Relaxed surfaces of ScHf4N6 (C2/m)

Miller indices refer to the conventional cell with roughly a = 5.5 Å, b = 9.6 Å, c = 5.5 Å, beta = 109.5°. A slab's termination, or an adsorbate's site, needn't be the most stable one. Unless it was free, the lattice is the bulk crystal's, which may come from another functional.

A (131) slab (20 Hf, 30 N and 5 Sc atoms), relaxed in r2SCAN:
55
Lattice="7.1252 0 0 -2.7638 8.4735 0 0 0 24.294" pbc="T T F"
N 3.246 8.09 7.399
N 4.49 3.791 7.617
Sc 1.029 0.31 7.719
N 3.266 1.045 7.68
Hf 5.415 1.804 7.724
N 0.395 2.314 7.745
Hf 2.44 3.212 7.661
N 2.02 5.356 7.731
Hf 4.1 5.955 7.72
N -1.023 6.816 7.731
Hf 1.233 7.371 7.728
N 2.505 3.163 9.717
N 5.382 1.842 9.81
N 4.061 5.902 9.826
N 1.096 7.358 9.812
N 1.215 0.382 9.937
Hf 3.277 1.052 9.925
Hf 0.398 2.466 9.909
Sc 4.704 3.873 9.93
Hf 1.87 5.283 9.938
Hf -1 6.663 9.857
N -0.222 4.576 10.054
N -0.99 6.697 12.046
Hf 1.123 0.328 12.13
N 3.256 0.965 12.135
Hf 5.355 1.715 12.086
N 0.315 2.401 12.13
Sc 1.183 7.397 12.147
N 4.816 3.92 12.164
Hf -0.225 4.606 12.208
N 1.875 5.357 12.159
Hf 4.008 5.994 12.164
N 3.356 8.098 12.248
N 5.352 1.746 14.24
Hf 3.26 1.038 14.356
Sc 0.427 2.448 14.364
Hf 4.732 3.856 14.385
Hf 1.853 5.269 14.369
N 3.916 5.94 14.357
Hf 3.366 8.132 14.437
N 1.069 0.42 14.468
N -0.251 4.48 14.484
N 1.27 7.436 14.482
N 2.625 3.158 14.577
N 4.735 4.007 16.549
Hf 1.03 0.367 16.574
N 3.11 0.965 16.563
Hf 2.69 3.109 16.633
Hf -0.285 4.517 16.57
N 1.865 5.277 16.614
Sc 4.101 6.011 16.575
Hf 1.134 7.424 16.566
N 3.39 7.979 16.563
N 0.641 2.531 16.677
N -0.879 6.705 16.895

A (10-1) slab (20 Hf, 30 N and 5 Sc atoms), relaxed in r2SCAN:
55
Lattice="6.3766 0 0 0 9.5948 0 0 0 24.1029" pbc="T T F"
N 4.819 0 7.379
Sc 3.172 4.797 7.531
N 1.564 0 7.635
N 1.693 3.008 7.648
N 1.693 6.587 7.648
Hf 6.353 1.641 7.706
N 4.704 3.014 7.694
N 4.704 6.581 7.694
Hf 6.353 7.953 7.706
Hf 3.222 1.549 7.759
Hf 3.222 8.046 7.759
N 3.194 4.797 9.627
Sc 1.564 0 9.837
N 0.045 1.697 9.777
N 3.12 1.681 9.836
Hf 4.773 3.247 9.838
Hf 1.585 3.282 9.813
Hf 1.585 6.313 9.813
Hf 4.773 6.348 9.838
N 0.045 7.898 9.777
N 3.12 7.914 9.836
N 6.351 4.797 9.927
N 1.587 0 11.963
N 4.819 3.068 12.049
N 4.819 6.527 12.049
N 4.755 0 12.14
Hf 6.359 1.537 12.051
Hf 3.171 1.594 12.051
N 1.523 3.068 12.054
Sc 6.359 4.797 12.051
N 1.523 6.527 12.054
Hf 3.171 8.001 12.051
Hf 6.359 8.058 12.051
N 6.367 4.797 14.176
Sc 4.777 0 14.266
N 3.221 1.681 14.267
N 6.297 1.697 14.325
Hf 1.568 3.247 14.265
Hf 4.757 3.282 14.289
Hf 1.568 6.348 14.265
Hf 4.757 6.313 14.289
N 3.221 7.914 14.267
N 6.297 7.898 14.325
N 3.148 4.797 14.476
Hf 3.12 1.549 16.344
Hf 3.12 8.046 16.344
Hf 6.365 1.641 16.397
N 1.638 3.014 16.409
N 1.638 6.581 16.409
Hf 6.365 7.953 16.397
N 4.777 0 16.468
N 4.648 3.008 16.455
N 4.648 6.587 16.455
Sc 3.17 4.797 16.572
N 1.523 0 16.724

A (11-1) slab (24 Hf, 36 N and 6 Sc atoms), relaxed in r2SCAN:
66
Lattice="5.5271 0 0 1.8287 12.2051 0 0 0 27.1251" pbc="T T F"
Sc 1.889 10.573 7.527
N 0.762 0.084 8.292
N 3.386 9.485 8.317
N 5.288 3.236 8.428
N 4.386 6.35 8.353
Hf 5.923 5.085 8.936
Hf 4.984 8.159 8.941
Hf 1.335 2.105 8.971
N 6.187 10.2 9.148
Hf 4.229 11.259 9.144
N 2.349 4.033 9.403
N 3.248 0.995 9.604
N 1.358 7.125 9.58
Hf 3.157 5.92 10.007
Hf 4.095 2.953 10.102
Hf 2.283 9.015 10.216
Hf 6.908 12.096 10.243
N 0.464 1.735 10.813
N 4.956 4.921 10.8
N 4.091 7.887 10.77
N 3.182 11.009 10.883
Sc 2.409 0.776 11.615
Sc 6.075 6.802 11.557
N 1.544 8.745 12.221
N 3.421 2.656 12.271
N 2.444 5.817 12.271
N 6.128 11.921 12.252
Hf 5.202 1.604 12.936
Hf 4.204 4.629 12.865
Hf 3.34 7.678 12.901
Hf 2.372 10.737 12.915
N 1.498 0.47 13.511
N 5.174 6.564 13.464
N 4.178 9.625 13.614
N 6.029 3.53 13.661
Hf 2.337 2.416 14.224
Hf 6.001 8.49 14.189
Hf 5.133 11.562 14.21
Hf 1.473 5.465 14.261
N 4.132 1.35 14.904
N 3.232 4.277 14.854
N 2.256 7.439 14.854
N 6.905 10.378 14.873
Sc 3.267 9.318 15.51
Sc 5.129 3.293 15.568
N 4.323 11.291 16.242
N 6.247 5.174 16.325
N 5.212 8.36 16.312
N 1.586 2.208 16.355
Hf 3.393 1.08 16.91
Hf 6.124 10.203 16.882
Hf 1.582 7.141 17.023
Hf 2.519 4.174 17.118
N 4.318 2.969 17.545
N 2.428 9.1 17.521
N 3.327 6.062 17.722
Hf 3.276 11.041 17.981
N 6.845 12.099 17.977
Hf 0.693 1.936 18.184
Hf 5.281 5.009 18.19
Hf 4.341 7.989 18.154
N 5.916 6.858 18.697
N 2.29 0.61 18.808
N 1.291 3.745 18.772
N 4.915 10.01 18.833
Sc 5.616 11.727 19.598

A (021) slab (12 Hf, 18 N and 3 Sc atoms), relaxed in r2SCAN:
33
Lattice="5.4897 0 0 -0.9789 7.0576 0 0 0 24.8462" pbc="T T F"
N 2.588 1.673 7.645
Hf 1.688 3.458 7.955
N 0.866 5.502 8.144
Hf 1.107 0.485 8.41
N 0.02 2.569 8.543
Sc 4.706 4.646 9.082
N 3.757 6.706 9.282
Hf 3.795 1.658 9.381
N 2.857 3.723 9.676
Hf 1.921 5.671 10.053
N 1.96 0.555 10.286
N 0.02 4.862 11.025
Hf -0.907 6.842 11.341
N 4.565 1.759 11.558
Hf 3.729 3.776 11.872
N 2.758 5.821 12.044
Sc 2.841 0.827 12.423
N 1.944 2.891 12.802
Hf 0.974 4.936 12.974
N 0.138 6.953 13.288
Hf 0.119 1.87 13.505
N 4.682 3.85 13.821
N 3.721 1.099 14.56
Hf 2.782 3.041 14.793
N 1.846 4.989 15.171
Hf 0.908 7.054 15.465
N 0.946 2.006 15.565
Sc -0.003 4.066 15.764
N -0.807 6.143 16.303
Hf 4.574 1.169 16.437
N 3.837 3.211 16.702
Hf 3.015 5.254 16.891
N 2.115 7.039 17.202

A (11-1) slab (12 Hf, 18 N and 3 Sc atoms), relaxed in r2SCAN with the first 11 atoms held:
33
Lattice="5.5271 0 0 -1.8492 6.1025 0 0 0 26.4124" pbc="T T F"
N 3.419 2.655 11.542
N 2.447 5.822 11.567
Hf -0.336 1.591 12.202
Hf -1.311 4.627 12.177
N 1.505 0.465 12.764
N 0.494 3.527 12.936
Hf 2.334 2.401 13.498
Hf 1.46 5.467 13.522
N 3.23 4.273 14.132
N 4.107 1.337 14.158
Sc -0.364 3.258 14.871
N 0.741 0.25 7.698
N -0.244 3.283 7.768
Hf 0.42 5.116 8.232
Hf 1.322 2.122 8.289
N 2.393 4.071 8.717
N 3.239 1.01 8.928
Hf 3.192 5.955 9.298
Hf 4.086 2.975 9.387
N -0.556 4.923 10.141
N 0.456 1.741 10.159
Sc 2.383 0.717 10.83
N 0.673 5.191 15.562
N 1.561 2.239 15.677
Hf 3.421 1.098 16.24
Hf 2.5 4.13 16.24
N 4.332 3.002 16.853
Hf -0.368 4.977 17.328
N 3.233 6.061 17.274
Hf 0.687 1.96 17.527
N 2.336 0.677 18.128
N 1.318 3.916 18.157
Sc 1.985 5.682 18.923

A (132) slab (24 Hf, 36 N and 6 Sc atoms), relaxed in r2SCAN:
66
Lattice="8.376 0 0 -1.6868 9.3796 0 0 0 25.4082" pbc="T T F"
Hf 2.479 4.374 7.604
N 4.098 3.333 7.955
N 3.407 6.116 8.017
N 4.661 0.128 8.141
Sc 4.421 8.139 8.398
Hf 5.641 1.842 8.49
Hf 5.342 5.071 8.496
N 7.571 0.695 8.595
N 6.838 3.615 8.917
N 6.163 7.004 8.924
Hf 0.213 2.437 9.21
Hf -1.004 8.673 9.349
N 1.648 4.292 9.513
N 1.945 1.162 9.773
N 0.873 7.61 9.771
Hf 2.067 9.343 9.949
Hf 2.474 6.268 9.986
Sc 3.304 3.099 10.192
N 4.644 4.94 10.41
N 4.988 1.872 10.498
N 3.786 7.898 10.534
Hf 6.302 3.645 11.049
Hf 5.618 6.756 11.03
N -0.229 2.508 11.338
N -1.45 8.587 11.396
N 7.388 5.474 11.557
Hf 0.919 4.31 11.754
Hf 1.451 1.086 11.862
Sc 0.26 7.37 11.871
N 2.613 2.87 12.248
N 1.988 6.19 12.231
N 1.593 9.281 12.173
Hf 4.493 1.672 12.745
Hf 3.238 7.976 12.664
N 6.138 0.367 13.235
N 5.743 3.457 13.178
N 5.118 6.777 13.16
Sc 7.471 2.278 13.537
Hf 6.28 8.562 13.546
Hf 6.812 5.337 13.654
N 0.343 4.173 13.851
N 0.804 1.061 14.012
N -0.416 7.139 14.07
Hf 2.113 2.891 14.378
Hf 1.429 6.002 14.359
N 3.945 1.749 14.874
N 2.743 7.776 14.91
N 3.087 4.707 14.998
Sc 4.427 6.548 15.216
Hf 5.257 3.379 15.422
Hf 5.664 0.304 15.459
N 6.858 2.038 15.637
N 5.786 8.485 15.636
N 6.083 5.356 15.895
Hf 0.359 0.974 16.059
Hf -0.858 7.21 16.198
N 1.568 2.644 16.485
N 0.893 6.032 16.491
N 0.16 8.952 16.814
Hf 2.389 4.576 16.912
Hf 2.09 7.805 16.918
Sc 3.31 1.508 17.01
N 4.757 0.14 17.267
N 4.324 3.531 17.392
N 3.633 6.314 17.453
Hf 5.252 5.273 17.804

A (041) slab (20 Hf, 30 N and 5 Sc atoms), relaxed in r2SCAN:
55
Lattice="5.4897 0 0 0.7871 11.4103 0 0 0 25.9855" pbc="T T F"
N 0.594 1.721 7.58
Hf 4.486 0.434 7.97
N 2.557 7.645 8.286
Hf 5.206 3.306 8.527
N 3.534 10.74 8.593
N 3.659 2.056 8.841
Sc 0.945 6.553 8.782
Hf 1.946 9.376 9.131
Hf 1.785 1.105 9.247
N 4.819 5.281 9.157
N 5.529 8.266 9.629
N 6.227 11.241 9.646
Hf 3.664 6.967 9.892
N 0.769 2.852 10.251
Hf 4.56 10.085 10.512
N 1.817 5.967 10.67
N 2.796 8.835 10.908
Sc 4.574 1.676 10.954
Hf 5.52 4.752 11.236
N 2.821 0.57 11.329
Hf 0.872 7.757 11.646
N 3.739 3.525 11.85
N 4.532 6.556 11.945
Hf 1.872 2.302 12.198
N 5.363 9.567 12.463
Hf 2.772 5.418 12.601
N 5.476 1.263 12.907
Sc 3.628 8.399 12.993
N 0.992 4.126 13.079
Hf 4.483 11.381 13.384
N 1.892 7.232 13.523
Hf 4.596 3.087 13.787
N 2.724 10.243 14.041
N 2.729 1.863 14.136
Hf 0.894 9.042 14.339
Hf 0.948 0.637 14.75
N 3.648 4.819 14.656
Sc 1.894 3.713 15.031
N 4.46 7.964 15.078
N 5.439 10.831 15.315
Hf 2.695 6.714 15.473
N 0.21 2.537 15.734
Hf 3.592 9.832 16.093
N 1.029 5.558 16.339
N 1.727 8.533 16.356
Hf 4.683 4.284 16.738
N 1.649 0.108 16.829
Hf 5.309 7.423 16.854
N 2.81 3.333 17.145
Sc 0.821 10.246 17.204
N 3.721 6.059 17.392
Hf 1.263 2.083 17.459
N 4.699 9.154 17.7
Hf 1.983 4.955 18.016
N 0.385 3.668 18.405

A (111) slab (16 Hf, 24 N and 4 Sc atoms), relaxed in r2SCAN:
44
Lattice="5.5271 0 0 -1.9239 8.152 0 0 0 26.1341" pbc="T T F"
N 2.274 6.313 7.523
N 0.684 2.204 7.577
Hf 1.711 4.248 7.649
Hf 3.454 8.081 7.611
N 3.205 3.367 8.612
Sc 2.327 1.42 8.742
N -0.468 7.629 8.66
N 4.314 0.539 9.224
Hf -0.43 2.705 9.332
N 0.664 4.626 9.365
Hf 1.336 6.7 9.41
N 1.258 1.899 10.532
Hf 2.412 3.879 10.608
Hf -1.429 7.923 10.627
N 3.114 5.97 10.66
N 4.202 3.15 11.517
N 0.354 7.08 11.508
Sc -0.505 5.121 11.619
Hf 0.426 2.286 12.499
N 1.407 4.268 12.459
N 5.167 0.204 12.571
Hf 2.167 6.377 12.551
Hf 3.198 3.496 13.635
N 3.984 5.578 13.563
Hf -0.468 7.557 13.583
N 2.217 1.514 13.676
Sc 4.128 0.661 14.515
N -0.578 2.632 14.617
N 1.346 6.854 14.626
Hf 1.211 1.903 15.526
Hf 3.129 6.011 15.507
N -1.414 7.964 15.474
N 2.365 3.883 15.602
Hf 0.363 7.234 16.724
N 2.96 1.156 16.769
Hf 4.054 3.077 16.802
N -0.69 5.243 16.91
Sc 1.297 4.362 17.393
N 0.419 2.415 17.522
N 2.167 6.305 17.474
Hf 1.912 1.534 18.485
Hf 3.773 5.853 18.523
N 2.94 3.578 18.557
N -0.574 7.621 18.612
